Relaxed structures: Im-3m V(100) on I4/mmm Ba2SnO4(001)

2 cells of V(100) on 1 of Ba2SnO4(001), with [011] along [010]; the film is strained by −1.6% and −1.6% in the plane and +1.8% along its normal. The learned potential PET-MAD placed the film on the substrate, for up to three pairs of terminations. DFT then relaxed up to 6 Å on each side of the interface, with the rest of the substrate held and the rest of the film rigid, and the same atoms of each slab alone.

The interface (Ba6O12Sn3V16), relaxed in r2SCAN+rVV10:
37
Lattice="4.1438 0 0 0 4.1438 0 0 0 43.2" pbc="T T F"
O 4.139 0.004 6.578
Ba 2.072 2.072 6.676
O 2.069 0.001 8.62
Sn 4.14 0.001 8.618
O 4.142 2.074 8.62
Ba 2.067 2.071 10.562
O 4.143 0.005 10.687
O 2.072 2.072 13.183
Ba 0 0 13.307
O 2.072 0 15.254
O 0 2.072 15.254
Sn 2.072 2.072 15.254
Ba 0 0 17.2
O 2.072 2.072 17.325
O 0.003 4.141 19.84
Ba 2.075 2.069 19.947
O 0.004 2.068 21.908
Sn 0.004 4.14 21.909
O 2.076 4.141 21.908
Ba 2.076 2.068 23.823
O 0.004 4.14 24.032
V 0.004 4.14 26.022
V 2.076 2.068 26.583
V 0.005 2.068 27.611
V 2.077 4.14 27.611
V 2.078 2.068 29.16
V 0.006 4.14 29.207
V 0.006 2.068 30.697
V 2.078 4.14 30.697
V 2.078 2.067 32.155
V 0.006 4.139 32.155
V 0.005 2.065 33.702
V 2.077 4.137 33.702
V 2.076 2.062 35.216
V 0.004 4.133 35.216
V 0 2.058 36.592
V 2.072 4.13 36.592

The strained slab of Im-3m V(100) alone (V16), relaxed in r2SCAN+rVV10:
16
Lattice="4.1438 0 0 0 4.1438 0 0 0 24" pbc="T T F"
V 2.083 2.054 6.897
V 0.011 4.126 6.897
V 0.015 2.059 8.23
V 2.087 4.131 8.23
V 2.09 2.062 9.743
V 0.018 4.134 9.743
V 0.02 2.064 11.287
V 2.092 4.136 11.287
V 2.093 2.065 12.735
V 0.021 4.137 12.735
V 0.02 2.064 14.282
V 2.091 4.136 14.282
V 2.091 2.06 15.796
V 0.019 4.132 15.796
V 0.015 2.056 17.172
V 2.086 4.128 17.172
